Relaxed structures from a DFT study of N on O's site in HfO2 (P21/c)

They can include metastable forms and reference structures, such as a clean host or a free molecule. Learned potentials proposed many of the starting structures, and made any amorphous part.

A periodic cell (Hf48NO95, charge +4, net moment 1 μB), relaxed in r2SCAN:
144
Lattice="-4.2421 10.3633 -5.2226 4.2421 10.3633 5.2226 11.0983 -5.1817 -5.2226" pbc="T T T"
Hf 7.733 7.603 -9.003
O 6.251 6.462 -7.9
O 6.636 3.904 -7.705
O 6.694 9.073 -7.726
O 8.738 6.456 -7.173
O 8.523 1.884 -7.125
O 3.378 6.912 -7.03
Hf 5.064 8.025 -6.751
Hf 5.015 2.784 -6.738
Hf -0.022 8.01 -6.722
O 9.092 4.438 -6.401
Hf 7.313 0.209 -6.308
Hf 2.187 5.413 -6.322
Hf 2.235 10.588 -6.347
Hf 7.302 10.561 -6.309
Hf 7.024 5.366 -6.231
O 9.058 -0.814 -6.063
O 3.92 4.327 -6.022
O 8.973 9.339 -5.998
O 3.932 9.524 -6.044
O -1.324 9.296 -5.728
O 10.84 6.517 -5.355
O 0.642 11.692 -5.351
O 5.746 11.708 -5.351
O 10.863 -3.865 -5.333
O 10.915 1.271 -5.297
O 5.762 1.357 -5.348
O 0.624 6.542 -5.323
O 5.649 6.535 -5.31
O 10.806 11.665 -5.332
O 6.204 3.872 -5.095
O 6.218 9.022 -5.109
O 1.145 9.087 -5.128
O 8.056 6.062 -4.554
O 8.097 0.917 -4.473
O -2.098 11.38 -4.531
O 2.905 6.057 -4.401
O 8.053 11.209 -4.435
O 2.965 11.27 -4.449
Hf -0.365 10.327 -4.194
Hf 9.762 -0.224 -4.125
Hf 4.584 4.965 -4.079
Hf 9.815 5.044 -4.079
Hf 9.72 10.077 -4.143
Hf 4.663 10.157 -4.128
Hf 9.745 15.332 -4.13
Hf 6.889 2.383 -3.706
Hf 12.01 2.357 -3.669
Hf 1.76 7.584 -3.724
Hf 6.854 7.551 -3.681
Hf 12.006 7.576 -3.688
Hf 6.863 12.732 -3.724
Hf 11.776 12.656 -3.737
Hf 1.856 12.782 -3.708
O 8.617 3.505 -3.531
O 8.593 -1.709 -3.426
O 3.439 3.474 -3.384
O 8.565 8.623 -3.39
O 3.442 8.679 -3.408
O 8.608 13.791 -3.436
O 3.508 13.878 -3.381
O -1.648 13.82 -3.332
O 10.422 1.243 -2.727
O 5.326 1.262 -2.736
O 0.161 6.44 -2.707
O 5.28 6.436 -2.71
O 10.422 6.439 -2.72
O 5.297 11.622 -2.727
O 10.396 11.575 -2.726
O 0.304 11.703 -2.732
O 5.296 16.822 -2.716
O 0.425 9.059 -2.592
O 5.794 -1.254 -2.506
O 0.688 3.923 -2.505
O 5.783 3.918 -2.501
O 10.917 3.938 -2.499
O 5.78 9.085 -2.5
O 10.895 9.096 -2.501
O 0.717 14.336 -2.485
O 5.827 14.297 -2.502
N -1.82 10.415 -2.257
O 2.565 1.599 -1.873
O 7.65 1.735 -1.857
O 7.642 6.844 -1.857
O 12.745 1.686 -1.808
O 2.464 6.914 -1.811
O 12.731 6.919 -1.805
O 2.544 12.089 -1.786
O 7.608 12.052 -1.837
O 2.541 17.249 -1.844
Hf -0.893 2.809 -1.542
Hf 4.233 2.788 -1.545
Hf 9.354 2.819 -1.536
Hf 4.212 7.979 -1.514
Hf 9.322 7.992 -1.508
Hf -0.745 13.241 -1.517
Hf 4.254 13.189 -1.507
Hf -0.766 7.767 -1.438
Hf 1.324 0.205 -1.083
Hf 1.397 5.345 -1.089
Hf 6.442 5.391 -1.082
Hf 11.566 5.402 -1.071
Hf 1.353 10.601 -1.091
Hf 6.421 10.568 -1.09
Hf 1.367 15.817 -1.083
O 3.043 4.246 -0.767
O 8.16 4.295 -0.809
O 13.284 4.323 -0.795
O 8.125 9.445 -0.771
O 2.988 9.459 -0.799
O 3.038 14.689 -0.776
O 4.856 6.502 -0.106
O 9.998 6.54 -0.107
O 4.859 11.688 -0.106
O 0.241 3.83 0.098
O 5.369 3.841 0.12
O 10.482 3.861 0.104
O 0.141 9.009 0.1
O 5.326 9.031 0.112
O 10.494 9.074 0.101
O 0.268 14.228 0.109
O 5.357 14.219 0.112
O 0.238 19.374 0.159
O 7.21 11.283 0.746
O 2.093 6.037 0.81
O 7.214 6.106 0.773
O 12.302 6.062 0.824
O 2.039 11.225 0.791
O 2.103 16.57 0.802
Hf 3.808 4.969 1.106
Hf 8.92 4.992 1.081
Hf 3.779 10.147 1.095
Hf 8.889 10.163 1.086
Hf 3.793 15.331 1.076
Hf 6.01 7.567 1.524
Hf 11.101 7.572 1.526
Hf 5.99 12.71 1.514
O 2.589 8.653 1.82
O 2.6 13.854 1.803
O 7.662 8.758 1.907
O 4.444 6.459 2.509
O 4.418 11.626 2.503
O 4.907 9.111 2.739
Hf 3.341 7.993 3.691

A periodic cell (Hf48NO95, charge +2, net moment 1 μB), relaxed in r2SCAN:
144
Lattice="-4.2421 10.3633 -5.2226 4.2421 10.3633 5.2226 11.0983 -5.1817 -5.2226" pbc="T T T"
Hf 7.685 7.629 -9.023
O 6.323 6.424 -7.928
O 6.61 3.865 -7.749
O 6.702 9.082 -7.721
O 8.473 1.729 -7.023
O 3.42 6.879 -7.035
Hf 5.034 2.754 -6.755
Hf -0.014 8.007 -6.737
Hf 5.103 7.994 -6.737
Hf 7.297 0.211 -6.312
Hf 7.163 5.22 -6.341
Hf 2.202 5.399 -6.318
Hf 2.189 10.582 -6.314
Hf 7.319 10.591 -6.313
N 8.498 6.884 -6.132
O 9.026 -0.855 -6.035
O 3.934 4.31 -6.022
O 8.999 4.336 -6.034
O -1.203 9.507 -5.999
O 3.916 9.49 -6.041
O 9.063 9.524 -6.031
O 10.839 -3.834 -5.348
O 5.728 1.335 -5.329
O 10.858 1.334 -5.343
O 0.637 6.521 -5.339
O 5.784 6.494 -5.291
O 10.942 6.517 -5.322
O 0.617 11.696 -5.321
O 5.73 11.711 -5.345
O 10.863 11.701 -5.331
O 6.226 3.849 -5.084
O 1.118 9.041 -5.106
O 6.219 9.049 -5.122
O 8.339 6.446 -4.811
O 8.053 0.892 -4.415
O 2.934 6.058 -4.411
O 2.935 11.243 -4.425
O 8.045 11.243 -4.427
O -2.218 11.234 -4.312
Hf 9.755 15.308 -4.158
Hf 9.749 -0.192 -4.141
Hf 9.876 4.934 -4.15
Hf 4.62 4.966 -4.105
Hf -0.466 10.165 -4.114
Hf 4.634 10.164 -4.143
Hf 9.758 10.16 -4.127
Hf 6.864 2.371 -3.678
Hf 12.009 2.351 -3.695
Hf 12.02 7.548 -3.689
Hf 1.755 7.573 -3.705
Hf 6.804 7.644 -3.666
Hf 1.768 12.746 -3.7
Hf 6.847 12.735 -3.717
Hf 11.992 12.719 -3.708
O 8.629 -1.736 -3.416
O 3.464 3.462 -3.394
O 8.542 3.591 -3.419
O -1.642 8.642 -3.413
O 3.486 8.642 -3.414
O 8.546 8.702 -3.388
O 3.478 13.841 -3.41
O 8.567 13.816 -3.429
O -1.673 13.735 -3.293
O 5.301 1.253 -2.714
O 10.411 1.255 -2.729
O 5.29 6.45 -2.708
O 10.427 6.418 -2.745
O 0.186 6.455 -2.728
O 0.173 11.645 -2.696
O 5.289 11.605 -2.724
O 10.408 11.603 -2.719
O 5.322 16.809 -2.723
O 5.808 -1.26 -2.497
O 0.685 3.937 -2.503
O 5.775 3.925 -2.487
O 10.918 3.914 -2.518
O 0.677 9.12 -2.497
O 5.804 9.084 -2.503
O 10.895 9.086 -2.498
O 0.71 14.317 -2.5
O 5.801 14.286 -2.503
O 7.696 6.757 -1.986
O 2.492 1.714 -1.779
O 7.629 1.722 -1.823
O 12.727 1.73 -1.801
O 2.497 6.901 -1.791
O 12.726 6.911 -1.8
O 2.507 12.096 -1.804
O 7.597 12.052 -1.82
O 2.519 17.271 -1.809
Hf -0.901 2.815 -1.547
Hf 4.21 2.797 -1.505
Hf 9.332 2.825 -1.527
Hf -0.902 7.981 -1.54
Hf 4.207 7.971 -1.504
Hf 9.337 7.98 -1.542
Hf 4.233 13.177 -1.519
Hf -0.762 13.225 -1.437
Hf 1.32 0.207 -1.072
Hf 1.325 5.404 -1.098
Hf 6.436 5.385 -1.088
Hf 11.554 5.4 -1.09
Hf 1.368 10.582 -1.099
Hf 6.427 10.566 -1.07
Hf 1.358 15.789 -1.084
O 3.012 4.271 -0.753
O 8.135 4.28 -0.777
O 13.277 4.315 -0.815
O 8.124 9.427 -0.781
O 3.063 9.495 -0.809
O 3.06 14.682 -0.806
O 4.85 6.487 -0.098
O 9.991 6.519 -0.123
O 4.869 11.69 -0.108
O 5.348 3.845 0.124
O 0.229 3.854 0.087
O 10.47 3.858 0.097
O 0.24 9.023 0.112
O 5.362 9.011 0.111
O 10.476 9.033 0.113
O 0.274 14.224 0.127
O 5.375 14.206 0.11
O 0.241 19.393 0.117
O 2.048 5.999 0.836
O 7.214 6.107 0.756
O 12.309 6.057 0.802
O 2.088 11.21 0.827
O 7.19 11.24 0.799
O 2.084 16.417 0.81
Hf 3.771 4.939 1.115
Hf 8.902 4.972 1.086
Hf 3.799 10.142 1.101
Hf 8.897 10.132 1.093
Hf 3.809 15.334 1.082
Hf 6.004 7.555 1.526
Hf 11.124 7.558 1.52
Hf 5.998 12.729 1.53
O 2.625 8.615 1.789
O 7.712 8.663 1.835
O 2.624 13.824 1.793
O 4.434 6.439 2.502
O 4.432 11.62 2.504
O 4.928 9.112 2.735
Hf 3.361 7.981 3.697

A periodic cell (Hf48NO95, charge -1), relaxed in r2SCAN:
144
Lattice="-4.2421 10.3633 -5.2226 4.2421 10.3633 5.2226 11.0983 -5.1817 -5.2226" pbc="T T T"
Hf 7.748 7.552 -8.924
O 6.156 6.499 -7.96
N 6.661 3.931 -7.747
O 6.671 9.122 -7.724
O 8.503 1.709 -7.016
O 3.364 6.918 -7.011
O 8.487 6.902 -7.033
Hf 5.13 2.84 -6.77
Hf -0.016 7.991 -6.748
Hf 5.102 7.987 -6.746
Hf 7.289 5.365 -6.351
Hf 7.311 0.218 -6.314
Hf 2.199 5.395 -6.307
Hf 2.198 10.581 -6.309
Hf 7.313 10.583 -6.312
O 9.035 -0.872 -6.031
O 3.91 4.316 -6.024
O 9.052 4.324 -6.036
O -1.18 9.512 -6.048
O 3.921 9.507 -6.035
O 9.033 9.498 -6.04
O 10.864 -3.846 -5.339
O 5.75 1.338 -5.331
O 10.855 1.336 -5.334
O 0.622 6.519 -5.334
O 5.729 6.511 -5.339
O 10.853 6.517 -5.332
O 0.626 11.702 -5.333
O 5.734 11.693 -5.338
O 10.835 11.707 -5.327
O 6.225 3.852 -5.079
O 1.122 9.027 -5.11
O 6.233 9.022 -5.114
O 8.052 0.864 -4.407
O 2.929 6.043 -4.404
O 8.048 6.036 -4.391
O -2.172 11.225 -4.417
O 2.929 11.222 -4.401
O 8.045 11.217 -4.413
Hf 9.773 -0.217 -4.132
Hf 4.659 4.964 -4.135
Hf 9.764 4.966 -4.136
Hf -0.455 10.142 -4.136
Hf 4.66 10.144 -4.136
Hf 9.776 10.144 -4.131
Hf 9.808 15.306 -4.104
Hf 6.872 2.372 -3.701
Hf 11.987 2.377 -3.699
Hf 6.882 7.543 -3.708
Hf 1.76 7.554 -3.698
Hf 11.987 7.55 -3.695
Hf 1.758 12.738 -3.694
Hf 6.873 12.73 -3.694
Hf 11.947 12.795 -3.666
O 8.591 -1.715 -3.418
O 8.601 3.447 -3.424
O 3.483 3.457 -3.418
O -1.603 8.617 -3.438
O 3.488 8.63 -3.427
O 8.603 8.629 -3.425
O -1.624 13.818 -3.427
O 3.481 13.814 -3.427
O 8.542 13.835 -3.436
O 5.299 1.259 -2.723
O 10.412 1.262 -2.725
O 0.197 6.434 -2.722
O 5.303 6.439 -2.723
O 10.419 6.433 -2.718
O 0.187 11.615 -2.723
O 5.281 11.617 -2.723
O 10.408 11.58 -2.713
O 5.301 16.801 -2.724
O 5.793 -1.249 -2.498
O 0.682 3.925 -2.494
O 5.792 3.927 -2.487
O 10.912 3.924 -2.495
O 0.692 9.108 -2.497
O 5.8 9.111 -2.504
O 10.918 9.09 -2.494
O 0.68 14.291 -2.492
O 5.783 14.291 -2.495
O 2.499 1.735 -1.8
O 7.609 1.731 -1.792
O 12.727 1.726 -1.802
O 2.503 6.912 -1.794
O 7.608 6.915 -1.79
O 12.733 6.901 -1.796
O 2.492 12.097 -1.791
O 7.608 12.079 -1.817
O 2.498 17.281 -1.796
Hf -0.887 2.805 -1.52
Hf 4.222 2.81 -1.52
Hf 9.337 2.809 -1.523
Hf -0.893 7.989 -1.525
Hf 4.23 7.992 -1.527
Hf 9.34 7.985 -1.521
Hf -0.898 13.167 -1.524
Hf 4.221 13.172 -1.521
Hf 1.326 0.215 -1.096
Hf 1.327 5.399 -1.087
Hf 6.438 5.4 -1.087
Hf 11.566 5.392 -1.071
Hf 1.323 10.578 -1.086
Hf 6.449 10.589 -1.097
Hf 1.323 15.774 -1.067
O 3.052 4.323 -0.81
O 8.158 4.321 -0.815
O 13.274 4.302 -0.807
O 3.055 9.506 -0.821
O 8.168 9.501 -0.815
O 3.048 14.687 -0.818
O 4.866 6.518 -0.111
O 9.975 6.514 -0.11
O 4.869 11.699 -0.113
O 0.25 3.849 0.114
O 5.359 3.848 0.12
O 10.459 3.843 0.11
O 0.256 9.028 0.114
O 5.363 9.024 0.104
O 10.475 9.024 0.113
O 0.244 14.207 0.117
O 5.353 14.211 0.114
O 0.266 19.393 0.056
O 2.065 6.044 0.816
O 7.174 6.04 0.818
O 12.286 6.044 0.825
O 2.066 11.221 0.814
O 7.178 11.228 0.812
O 2.053 16.394 0.82
Hf 3.79 4.966 1.095
Hf 8.901 4.963 1.089
Hf 3.793 10.146 1.081
Hf 8.907 10.151 1.083
Hf 3.768 15.337 1.089
Hf 11.124 7.549 1.525
Hf 6.005 7.558 1.522
Hf 6.003 12.742 1.522
O 2.617 8.636 1.792
O 7.732 8.633 1.791
O 2.618 13.806 1.798
O 4.433 6.439 2.501
O 4.434 11.618 2.494
O 4.931 9.111 2.702
Hf 3.356 7.993 3.695
